Relaxed surfaces of TiZn4Mg11S16 (Fmm2)

Miller indices refer to the conventional cell with roughly a = 10.3 Å, b = 14.6 Å, c = 14.6 Å. A slab's termination, or an adsorbate's site, needn't be the most stable one. Unless it was free, the lattice is the bulk crystal's, which may come from another functional.

A (100) slab (22 Mg, 32 S, 2 Ti and 8 Zn atoms, net moment 3.8 μB), relaxed in r2SCAN with the first 32 atoms held:
64
Lattice="10.3362 0 0 0.026 10.3362 0 0 0 22.4765" pbc="T T F"
S -0.001 -0.001 9.94
Mg 2.591 0.004 9.928
Mg 0.01 2.591 9.928
S 2.586 2.58 9.924
Mg 5.162 2.575 9.939
S 7.755 2.58 9.938
Mg 2.588 5.156 9.939
S 5.18 5.167 9.935
Mg 7.772 5.172 9.947
S 10.348 5.167 9.938
S 2.6 7.748 9.938
Mg 10.343 7.744 9.936
Mg 5.192 7.759 9.947
S 5.193 10.335 9.938
Mg 7.77 10.324 9.936
S 7.767 7.748 9.951
Ti 0.005 0.005 12.525
Mg 2.589 2.583 12.525
S 5.177 2.594 12.525
Mg 7.752 2.579 12.525
S 10.336 2.611 12.525
S 2.607 5.17 12.525
Zn 5.187 5.174 12.525
S 7.756 5.196 12.525
Zn 10.343 5.18 12.525
Mg 2.599 7.745 12.525
S 5.215 7.743 12.525
Zn 7.752 7.733 12.525
S 10.305 7.737 12.525
S 2.637 10.33 12.525
Zn 5.206 10.33 12.525
S 7.763 10.285 12.525
S 2.583 0.049 7.297
S 7.731 0.008 7.289
S 0.056 2.583 7.297
S 5.123 2.573 7.292
S 2.586 5.117 7.292
S 7.784 5.152 7.286
S 0.027 7.731 7.289
S 5.172 7.771 7.286
Mg 7.787 2.579 7.427
Ti 5.193 5.18 7.438
Mg 2.599 7.78 7.427
Mg 7.786 7.766 7.423
Zn 5.285 0.048 7.525
Zn 0.153 0.153 7.522
Zn 2.594 2.588 7.495
Zn 0.061 5.285 7.525
Mg 5.171 2.587 15.007
Mg 10.336 2.59 15.015
Mg 2.6 5.164 15.007
Mg 7.76 5.172 15.002
Mg 5.192 7.747 15.002
Mg 10.347 7.751 15.007
Mg 2.616 10.329 15.015
Mg 7.777 10.327 15.007
S 5.181 5.168 15.145
S 10.348 5.169 15.12
S 5.195 10.335 15.12
S 0.001 0.001 15.166
S 2.587 2.58 15.211
S 7.756 2.579 15.195
S 2.599 7.75 15.195
S 7.77 7.751 15.201

A (011) slab (22 Mg, 32 S, 2 Ti and 8 Zn atoms, net moment 3.9 μB), relaxed in r2SCAN with the first 32 atoms held:
64
Lattice="10.3362 0 0 0 10.3506 0 0 0 22.5297" pbc="T T F"
Mg 2.544 0 9.98
S 5.129 0 10.012
Mg 7.718 0 9.984
S 10.306 0 9.995
S 2.548 2.588 9.981
Mg 5.14 2.597 9.991
S 7.715 2.601 9.981
Mg 10.291 2.586 9.976
Mg 2.547 5.175 9.978
S 5.163 5.175 9.976
Zn 7.7 5.175 9.965
S 10.253 5.175 9.97
S 7.715 7.749 9.981
S 2.548 7.763 9.981
Mg 5.14 7.753 9.991
Mg 10.291 7.764 9.976
S 7.711 5.175 12.518
S 2.549 0 12.597
Zn 5.136 0 12.581
S 7.736 0 12.571
Zn 10.316 0 12.575
Mg 2.565 2.578 12.573
S 5.141 2.588 12.568
Mg 7.718 2.586 12.556
S 10.309 2.59 12.568
S 2.585 5.175 12.562
Zn 5.154 5.175 12.563
Ti 10.315 5.175 12.574
Mg 2.565 7.773 12.573
S 5.141 7.763 12.568
Mg 7.718 7.764 12.556
S 10.309 7.76 12.568
S 2.68 0 7.331
S 7.631 0 7.337
S 10.299 2.342 7.308
S 5.122 2.778 7.309
S 2.32 5.175 7.308
S 8.003 5.175 7.328
S 5.122 7.572 7.309
S 10.299 8.009 7.308
Ti 5.132 0 7.494
Mg 2.497 2.542 7.462
Mg 7.74 2.627 7.472
Mg 7.74 7.723 7.472
Mg 2.497 7.809 7.462
Zn 10.134 0 7.562
Zn 4.865 5.175 7.582
Zn 10.298 5.175 7.572
Zn 2.558 0 14.974
Mg 7.725 0 15.041
Mg 7.741 5.175 15.03
S 0.012 0 15.132
S 5.106 0 15.138
Mg 5.133 2.582 15.051
Mg 10.316 2.581 15.06
Mg 2.562 5.175 15.05
Mg 5.133 7.769 15.051
Mg 10.316 7.769 15.06
S 2.559 2.537 15.243
S 7.726 2.586 15.243
S 5.14 5.175 15.155
S 10.325 5.175 15.228
S 2.559 7.813 15.243
S 7.726 7.765 15.243

A (133) slab (44 Mg, 64 S, 4 Ti and 16 Zn atoms, net moment 4 μB), relaxed in r2SCAN with the first 48 atoms held:
128
Lattice="10.3362 0 0 5.1551 16.3634 0 0 0 28.6149" pbc="T T F"
Zn 2.545 2.455 12.247
S 5.098 2.453 12.252
Mg 7.728 2.451 12.259
S 10.345 2.451 12.257
S 5.141 10.63 12.265
Mg 7.718 10.635 12.254
S 10.309 10.628 12.264
Mg 12.901 10.638 12.273
S 2.56 4.892 13.075
Mg 5.136 4.907 13.075
S 7.729 4.905 13.079
Mg 10.321 4.892 13.086
Zn 5.136 13.082 13.094
S 7.736 13.085 13.085
Zn 10.316 13.083 13.088
S 12.885 13.076 13.109
Mg 2.563 7.359 13.899
S 5.151 7.356 13.91
Mg 7.726 7.36 13.896
S 10.31 7.35 13.926
S 5.141 15.541 13.899
Mg 7.718 15.543 13.888
S 10.309 15.543 13.9
Mg 12.901 15.53 13.901
S 2.556 1.648 14.669
Ti 5.16 1.631 14.723
S 7.766 1.634 14.711
Zn 10.335 1.634 14.712
Mg 5.136 9.815 14.709
S 7.729 9.815 14.714
Mg 10.321 9.821 14.727
S 12.897 9.828 14.718
Mg 2.562 4.093 15.523
S 5.154 4.085 15.533
Mg 7.746 4.096 15.542
S 10.322 4.088 15.534
S 5.098 12.274 15.521
Mg 7.728 12.271 15.528
S 10.345 12.272 15.526
Zn 12.881 12.275 15.516
Mg 5.136 14.728 16.344
S 7.729 14.726 16.348
S 12.897 14.713 16.344
S 2.581 6.542 16.354
Zn 5.161 6.541 16.358
S 7.73 6.534 16.379
Zn 10.317 6.539 16.363
Mg 10.321 14.713 16.355
Zn 6.922 9.917 6.878
S 5.04 12.646 7.313
S 10.35 12.699 7.31
Mg 7.725 12.455 7.486
Mg 12.866 12.742 7.576
S 7.565 14.876 8.11
S 13.103 15.055 8.139
Zn 10.141 14.734 8.348
Ti 5.137 14.763 8.45
S 4.93 9.1 8.593
S 5.135 0.611 8.825
S 10.506 9.024 8.909
S 10.353 1.068 8.97
Mg 2.627 0.833 9.087
Mg 7.681 0.932 9.104
Mg 12.922 9.196 9.246
Mg 10.246 11.462 9.628
S 7.449 3.311 9.694
Mg 5.178 11.378 9.683
S 2.79 3.292 9.751
S 7.706 11.552 9.798
S 12.898 11.602 9.791
Zn 10.662 3.204 10.01
Zn 5.176 3.461 10.023
Zn 5.757 8.024 10.357
S 10.346 5.547 10.478
S 5.123 5.796 10.595
Mg 7.75 13.904 10.64
Mg 7.801 5.581 10.718
S 10.316 13.89 10.731
S 5.13 13.994 10.665
Mg 12.856 14.008 10.663
Mg 2.582 5.671 10.753
Ti 10.32 8.269 11.081
Mg 5.139 0.001 11.358
S 7.823 8.088 11.364
S 12.773 8.118 11.424
S 2.567 0.032 11.462
S 7.733 0.043 11.474
Mg 10.329 0.072 11.463
S 5.173 0.892 17.014
S 10.322 0.871 17.029
S 5.157 9.056 17.144
Mg 7.74 8.943 17.217
Mg 12.909 8.954 17.205
S 10.322 9.06 17.153
Mg 7.792 0.8 17.409
Mg 2.509 0.782 17.518
Mg 5.137 3.364 17.904
S 7.65 11.403 17.94
S 12.986 11.431 17.911
S 2.601 3.303 18.017
Mg 10.333 3.256 18.009
S 7.677 3.374 18.039
Ti 5.159 11.446 17.997
Zn 10.372 11.319 18.102
Zn 7.761 5.738 18.613
Mg 2.562 5.727 18.685
S 5.163 5.745 18.73
S 10.3 5.722 18.733
S 10.331 13.624 18.756
S 5.147 13.788 18.82
Mg 7.76 13.992 19.099
Mg 12.901 13.975 19.081
Mg 5.154 8.109 19.469
Mg 10.312 8.088 19.477
Zn 10.336 16.197 19.499
S 7.727 8.019 19.68
S 2.574 8.087 19.691
S 12.542 16.354 19.741
S 8.159 16.332 19.792
Zn 9.571 1.738 20.312
Mg 7.747 10.568 20.315
Mg 12.901 10.571 20.31
S 5.162 10.457 20.382
S 10.317 10.39 20.458
Mg 10.32 12.74 21.074
Mg 5.167 12.796 21.075
S 7.745 12.812 21.384
S 12.904 12.815 21.377

A (012) slab (44 Mg, 64 S, 4 Ti and 16 Zn atoms, net moment 6 μB), relaxed in r2SCAN with the first 56 atoms held:
128
Lattice="10.3506 0 0 5.1753 16.3306 0 0 0 29.4202" pbc="T T F"
Zn 10.351 8.178 12.234
S 2.59 0.001 12.258
S 7.76 0.001 12.258
Mg 5.175 8.166 12.257
S 7.777 8.168 12.253
S 12.925 8.168 12.253
Zn 5.175 16.327 12.266
Ti 10.351 16.327 12.265
S 10.351 5.758 13.046
Mg 2.589 5.723 13.064
S 5.175 5.715 13.086
Mg 7.762 5.723 13.064
S 5.175 13.897 13.1
Mg 7.753 13.875 13.082
S 10.351 13.852 13.079
Mg 12.948 13.875 13.082
S 2.588 3.265 13.889
Mg 5.175 3.268 13.888
S 7.763 3.265 13.889
Mg 10.351 3.265 13.886
Zn 5.175 11.438 13.903
S 7.763 11.429 13.893
Zn 10.351 11.415 13.892
S 12.938 11.429 13.893
Mg 2.578 0.81 14.719
S 5.175 0.826 14.735
Mg 7.773 0.81 14.719
S 10.351 0.782 14.712
S 5.175 8.968 14.717
Mg 7.762 8.981 14.697
S 10.351 8.975 14.659
Mg 12.939 8.981 14.697
S 2.585 6.526 15.529
Zn 5.175 6.522 15.537
S 7.766 6.526 15.529
Ti 10.351 6.522 15.536
Zn 5.175 14.703 15.505
S 7.749 14.694 15.524
Mg 10.351 14.692 15.528
S 12.952 14.694 15.524
S 10.351 4.047 16.35
Mg 7.764 12.249 16.335
Mg 12.937 12.249 16.335
S 5.175 12.283 16.317
Mg 2.597 4.07 16.353
S 5.175 4.092 16.371
Mg 7.753 4.07 16.353
S 10.351 12.241 16.358
S 2.588 1.624 17.164
Zn 5.175 1.633 17.174
S 7.763 1.624 17.164
Zn 10.351 1.61 17.163
Mg 5.175 9.791 17.157
S 7.763 9.791 17.16
Mg 10.351 9.794 17.159
S 12.938 9.791 17.16
Zn 10.351 0.394 6.488
S 8.153 14.542 7.312
S 12.548 14.542 7.312
Zn 10.351 14.501 7.556
S 10.351 11.77 8.218
S 5.175 12.132 8.164
Mg 7.788 12.259 8.194
Mg 12.913 12.259 8.194
S 7.542 9.663 8.923
S 13.16 9.663 8.923
Ti 5.175 9.97 9.136
Zn 10.351 9.761 9.21
Mg 7.69 15.256 9.621
Mg 13.011 15.256 9.621
S 10.351 7.571 9.746
S 5.175 7.041 9.807
Mg 2.573 7.302 9.886
Mg 7.777 7.302 9.886
S 10.351 15.536 10
S 5.175 15.579 9.971
S 2.341 4.865 10.537
S 8.01 4.865 10.537
Mg 5.175 13.151 10.502
Mg 10.351 13.012 10.557
S 7.771 12.974 10.669
S 12.93 12.974 10.669
Zn 5.175 4.935 10.802
Zn 10.351 4.691 10.878
S 5.175 2.605 11.347
Mg 7.774 10.564 11.4
Mg 12.927 10.564 11.4
S 10.351 2.386 11.501
Mg 2.553 2.52 11.518
Mg 7.798 2.52 11.518
S 5.175 10.59 11.493
S 10.351 10.604 11.595
Mg 2.594 7.239 17.874
S 5.175 7.248 17.949
Mg 7.757 7.239 17.874
S 5.175 15.53 17.9
S 10.351 15.534 17.932
S 10.351 7.321 18.014
Mg 7.764 15.576 17.993
Mg 12.937 15.576 17.993
Zn 5.175 4.859 18.613
Mg 10.351 4.872 18.688
S 7.763 13.158 18.733
S 12.939 13.158 18.733
Ti 5.175 13.093 18.821
Zn 10.351 13.071 18.844
S 2.614 4.927 18.892
S 7.737 4.927 18.892
Mg 2.59 2.458 19.505
Mg 7.761 2.458 19.505
S 5.175 2.543 19.583
S 10.351 2.486 19.608
S 5.175 10.61 19.625
S 10.351 10.702 19.598
Mg 7.764 10.863 19.654
Mg 12.937 10.863 19.654
Mg 5.175 0.084 20.258
Mg 10.351 0.054 20.267
S 2.597 0.098 20.507
S 7.754 0.098 20.507
Mg 7.775 13.928 21.144
Mg 12.926 13.928 21.144
S 10.351 14.058 21.244
S 5.175 14.064 21.291
Zn 10.351 11.761 21.687
Mg 5.175 11.697 21.789
S 7.837 11.574 22.06
S 12.864 11.574 22.06
